Relaxed structures: Fd-3m LaMg2(100) on Fm-3m TiC(100)

1 cell of LaMg2(100) on 4 of TiC(100), with [01-1] along [011]; the film is strained by −1.2% and −1.2% in the plane and +0.9% along its normal. The learned potential PET-MAD placed the film on the substrate, for up to three pairs of terminations. DFT then relaxed up to 6 Å on each side of the interface, with the rest of the substrate held and the rest of the film rigid, and the same atoms of each slab alone.

The interface (24 C, 6 La, 12 Mg and 24 Ti atoms), relaxed in r2SCAN+rVV10:
66
Lattice="6.1178 0 0 0 6.1178 0 0 0 38.4" pbc="T T F"
C 3.058 0 6.99
C 6.117 0 6.99
C 3.058 3.059 6.99
C 6.117 3.059 6.99
Ti 1.528 1.53 7.091
Ti 4.587 1.53 7.091
Ti 1.528 4.589 7.091
Ti 4.587 4.589 7.091
Ti 3.058 0.002 9.18
Ti 6.117 0.002 9.18
C 1.528 1.529 9.164
C 4.587 1.529 9.164
Ti 3.058 3.061 9.18
Ti 6.117 3.061 9.18
C 1.528 4.588 9.164
C 4.587 4.588 9.164
Ti 1.528 1.532 11.325
Ti 4.587 1.532 11.325
C 0 3.058 11.317
C 3.059 3.058 11.317
Ti 1.528 4.591 11.325
Ti 4.587 4.591 11.325
C 0 6.117 11.317
C 3.059 6.117 11.317
Ti 0 0.003 13.478
Ti 3.059 0.002 13.472
C 1.527 1.531 13.487
C 4.589 1.531 13.487
Ti 0 3.059 13.478
Ti 3.059 3.059 13.472
C 1.528 4.59 13.493
C 4.589 4.59 13.493
C 3.059 0.001 15.646
Ti 1.517 1.532 15.616
Ti 4.601 1.531 15.616
C 3.059 3.062 15.646
Ti 1.524 4.59 15.609
Ti 4.593 4.59 15.609
C 0 3.071 15.674
C 0 6.11 15.674
Ti 3.059 0.006 17.674
Ti 3.059 3.058 17.674
C 1.523 1.532 17.797
C 4.595 1.532 17.797
Ti 0 3.079 17.757
Ti 0 6.103 17.757
C 1.554 4.591 17.926
C 4.564 4.591 17.926
Mg 1.573 1.535 19.953
Mg 4.547 1.535 19.953
La 3.061 4.593 20.528
Mg 0.002 0.014 22.021
Mg 0.002 3.065 22.018
La 3.06 1.541 23.123
Mg 1.54 4.6 24.166
Mg 4.583 4.6 24.166
La 0.003 1.541 25.33
Mg 3.061 0.011 26.433
Mg 3.062 3.071 26.435
La 0.004 4.6 27.487
Mg 1.53 1.543 28.604
Mg 4.589 1.543 28.597
La 3.059 4.602 29.754
Mg 6.113 3.09 30.813
Mg 6.115 6.113 30.81
La 3.058 1.54 31.593

The strained slab of Fd-3m LaMg2(100) alone (6 La and 12 Mg atoms), relaxed in r2SCAN+rVV10:
18
Lattice="6.1178 0 0 0 6.1178 0 0 0 25.6" pbc="T T F"
Mg 1.549 1.553 6.935
Mg 4.589 1.553 6.936
La 3.072 4.613 7.965
Mg 0.012 0.01 9.041
Mg 0.011 3.099 9.04
La 3.071 1.556 10.098
Mg 1.551 4.613 11.217
Mg 4.591 4.614 11.216
La 0.013 1.555 12.345
Mg 3.071 0.025 13.448
Mg 3.072 3.085 13.449
La 0.014 4.613 14.501
Mg 1.54 1.557 15.619
Mg 4.599 1.556 15.612
La 3.069 4.616 16.768
Mg 0.007 0.009 17.825
Mg 0.006 3.103 17.828
La 3.068 1.554 18.607

The interface (24 C, 6 La, 12 Mg and 24 Ti atoms), relaxed in r2SCAN+rVV10:
66
Lattice="6.1178 0 0 0 6.1178 0 0 0 38.4" pbc="T T F"
C 3.058 0 7.157
C 6.117 0 7.157
C 3.058 3.059 7.157
C 6.117 3.059 7.157
Ti 1.528 1.53 7.258
Ti 4.587 1.53 7.258
Ti 1.528 4.589 7.258
Ti 4.587 4.589 7.258
Ti 3.058 0.002 9.347
Ti 6.117 0.002 9.347
C 1.528 1.529 9.331
C 4.587 1.529 9.331
Ti 3.058 3.061 9.347
Ti 6.117 3.061 9.347
C 1.528 4.588 9.331
C 4.587 4.588 9.331
Ti 1.528 1.532 11.491
Ti 4.587 1.532 11.491
C 0 3.058 11.484
C 3.059 3.058 11.484
Ti 1.528 4.591 11.491
Ti 4.587 4.591 11.491
C 0 6.117 11.484
C 3.059 6.117 11.484
Ti 0.003 0 13.636
Ti 3.058 0.001 13.641
Ti 0.003 3.061 13.636
Ti 3.058 3.059 13.641
C 1.534 1.531 13.662
C 4.587 1.531 13.652
C 1.532 4.589 13.653
C 4.588 4.589 13.664
C 6.116 0.007 15.806
Ti 1.55 1.53 15.775
Ti 4.575 1.53 15.773
C 3.065 3.064 15.848
C 6.116 3.054 15.806
Ti 1.546 4.589 15.786
Ti 4.582 4.589 15.767
C 3.066 6.115 15.848
Ti 6.108 0.03 17.811
Ti 6.108 3.031 17.811
Ti 3.071 3.068 17.942
Ti 3.071 6.11 17.943
C 4.594 1.53 18.007
C 1.545 4.589 17.999
C 1.53 1.531 18.056
C 4.625 4.589 18.12
La 0.499 4.588 20.248
Mg 1.749 1.53 20.331
Mg 4.703 1.531 20.27
La 3.218 4.592 21.66
Mg 0.183 0.081 22.914
Mg 0.183 2.988 22.917
La 3.247 1.536 23.64
Mg 1.708 4.594 24.987
Mg 4.767 4.594 24.991
La 0.179 1.537 26.095
Mg 3.237 0.004 27.168
Mg 3.24 3.067 27.166
La 0.175 4.595 28.348
Mg 1.726 1.536 29.348
Mg 4.748 1.534 29.344
La 3.242 4.593 30.391
Mg 0.178 3.074 31.427
Mg 0.18 6.116 31.423

The strained slab of Fd-3m LaMg2(100) alone (6 La and 12 Mg atoms), relaxed in r2SCAN+rVV10:
18
Lattice="6.1178 0 0 0 6.1178 0 0 0 25.6" pbc="T T F"
La 0.211 4.6 6.946
Mg 1.776 1.542 7.733
Mg 4.764 1.542 7.734
La 3.272 4.6 8.802
Mg 0.213 0.001 9.949
Mg 0.213 3.083 9.949
La 3.271 1.543 11.053
Mg 1.745 4.601 12.159
Mg 4.804 4.601 12.163
La 0.216 1.543 13.268
Mg 3.274 0.01 14.34
Mg 3.277 3.073 14.338
La 0.212 4.601 15.521
Mg 1.763 1.543 16.52
Mg 4.784 1.54 16.517
La 3.279 4.599 17.563
Mg 0.217 0.005 18.596
Mg 0.215 3.08 18.599

The interface (24 C, 6 La, 12 Mg and 24 Ti atoms), relaxed in r2SCAN+rVV10:
66
Lattice="6.1178 0 0 0 6.1178 0 0 0 40.32" pbc="T T F"
C 3.058 0 7.432
C 6.117 0 7.432
C 3.058 3.059 7.432
C 6.117 3.059 7.432
Ti 1.528 1.53 7.533
Ti 4.587 1.53 7.533
Ti 1.528 4.589 7.533
Ti 4.587 4.589 7.533
Ti 3.058 0.002 9.622
Ti 6.117 0.002 9.622
C 1.528 1.529 9.606
C 4.587 1.529 9.606
Ti 3.058 3.061 9.622
Ti 6.117 3.061 9.622
C 1.528 4.588 9.606
C 4.587 4.588 9.606
Ti 1.528 1.532 11.767
Ti 4.587 1.532 11.767
C 0 3.058 11.759
C 3.059 3.058 11.759
Ti 1.528 4.591 11.767
Ti 4.587 4.591 11.767
C 0 6.117 11.759
C 3.059 6.117 11.759
Ti -0.001 0.003 13.911
Ti 3.059 0.003 13.911
C 1.529 1.533 13.93
C 4.588 1.532 13.934
Ti -0.001 3.059 13.916
Ti 3.059 3.059 13.916
C 1.529 4.588 13.933
C 4.588 4.588 13.937
Ti 1.53 1.544 16.049
Ti 1.529 4.579 16.049
Ti 4.588 4.581 16.043
C 0 0 16.082
C 3.059 0 16.082
Ti 4.588 1.538 16.057
C 3.065 3.062 16.12
C 6.112 3.062 16.12
Ti 0.009 0.001 18.098
Ti 3.051 0.001 18.099
Ti 3.063 3.06 18.199
Ti 6.114 3.06 18.199
C 1.53 1.537 18.25
C 4.588 1.497 18.321
C 1.529 4.597 18.279
C 4.588 4.597 18.408
Mg 1.535 1.181 20.36
La 4.596 5.528 20.862
Mg 0.001 2.617 22.399
Mg 3.086 2.614 22.396
La 1.545 5.705 23.457
Mg 4.604 1.07 24.536
Mg 4.604 4.165 24.519
La 1.546 2.609 25.683
Mg 0.017 5.67 26.776
Mg 3.076 5.67 26.779
La 4.602 2.618 27.814
Mg 1.544 1.085 28.946
Mg 1.547 4.136 28.952
La 4.601 5.701 30.086
Mg 0.008 2.601 31.16
Mg 3.076 2.596 31.16
La 1.552 5.636 32.082
Mg 4.608 0.773 33.099

The strained slab of Fd-3m LaMg2(100) alone (6 La and 12 Mg atoms), relaxed in r2SCAN+rVV10:
18
Lattice="6.1178 0 0 0 6.1178 0 0 0 25.92" pbc="T T F"
Mg 1.559 0.815 6.535
La 4.618 5.646 7.581
Mg 0.031 2.611 8.529
Mg 3.085 2.611 8.528
La 1.557 5.681 9.604
Mg 4.616 1.073 10.745
Mg 4.616 4.157 10.738
La 1.559 2.635 11.885
Mg 0.03 5.679 12.968
Mg 3.089 5.679 12.971
La 4.615 2.627 14.006
Mg 1.558 1.094 15.138
Mg 1.561 4.145 15.144
La 4.614 5.71 16.279
Mg 0.021 2.609 17.353
Mg 3.089 2.605 17.352
La 1.565 5.644 18.274
Mg 4.621 0.782 19.291
